Relaxed structures: Al0.625Ga0.375N/In0.0625Al0.9375N on AlN(0001)

Each layer is strained to the substrate's lattice, and an alloy is one quasirandom cell.

A superlattice of the two layers (Al37Ga10InN48), relaxed in r2SCAN:
96
Lattice="6.204 0 0 -3.102 5.3728 0 0 0 30.3887" pbc="T T T"
N 0 1.749 0.612
N 3.102 1.753 0.629
N -1.554 4.519 0.614
N 1.554 4.519 0.614
Ga 0 3.578 1.25
Al 1.549 0.901 1.255
Al 4.655 0.901 1.255
Ga 3.102 3.581 1.262
N 1.55 0.934 3.164
N 4.654 0.934 3.164
N 0 3.547 3.195
N 3.102 3.547 3.203
Al 0 1.786 3.8
Al 3.102 1.785 3.8
Ga -1.55 4.484 3.831
Ga 1.55 4.484 3.831
N 0 1.831 5.696
N 3.102 1.83 5.696
N -1.551 4.441 5.791
N 1.551 4.441 5.791
Ga 1.551 0.907 6.376
Ga 4.653 0.907 6.376
Al 0 3.575 6.381
Al 3.102 3.574 6.38
N 1.551 0.902 8.33
N 4.653 0.902 8.33
N 0 3.574 8.286
N 3.102 3.574 8.285
Al 0 1.792 8.914
Al 3.102 1.792 8.914
Al -1.551 4.475 8.888
Al 1.551 4.475 8.888
N 0 1.752 10.806
N 3.102 1.752 10.806
N -1.551 4.518 10.781
N 1.551 4.518 10.781
Al 1.551 0.9 11.431
Al 4.653 0.9 11.431
Ga 0 3.581 11.433
Ga 3.102 3.581 11.435
N 1.551 0.936 13.338
N 4.653 0.936 13.338
N 0 3.545 13.379
N 3.102 3.545 13.38
Al 0 1.782 13.982
Al 3.102 1.781 13.982
Ga -1.55 4.488 14.004
Ga 1.55 4.488 14.004
N 0 1.786 15.888
N 3.102 1.785 15.887
N -1.55 4.479 15.957
N 1.55 4.479 15.957
Al 1.55 0.902 16.515
Al 4.654 0.902 16.515
Al 0 3.571 16.521
Al 3.102 3.572 16.513
N 1.549 0.9 18.41
N 4.655 0.9 18.41
N 0 3.573 18.414
N 3.102 3.576 18.398
Al 0 1.789 19.027
Al 3.102 1.794 19.007
Al -1.556 4.474 18.997
Al 1.556 4.474 18.997
N 0 1.789 20.931
N 3.102 1.8 20.892
N -1.56 4.472 20.886
N 1.56 4.472 20.886
Al 1.569 0.883 21.492
Al 4.635 0.883 21.492
Al 0 3.603 21.489
Al 3.102 3.582 21.517
N 1.672 0.824 23.365
N 4.532 0.824 23.365
N 3.102 3.582 23.444
N 0 3.723 23.363
Al 3.102 1.78 24.043
Al -1.542 4.482 24.045
Al 1.542 4.482 24.045
In 0 1.792 24.093
N 3.102 1.786 25.965
N -1.546 4.479 25.969
N 1.546 4.479 25.969
N 0 1.791 26.202
Al 1.573 0.884 26.637
Al 4.631 0.884 26.637
Al 0 3.605 26.642
Al 3.102 3.58 26.582
N 1.566 0.889 28.521
N 4.638 0.889 28.521
N 0 3.595 28.532
N 3.102 3.579 28.495
Al 0 1.785 29.094
Al 3.102 1.789 29.126
Al -1.554 4.48 29.119
Al 1.554 4.48 29.119
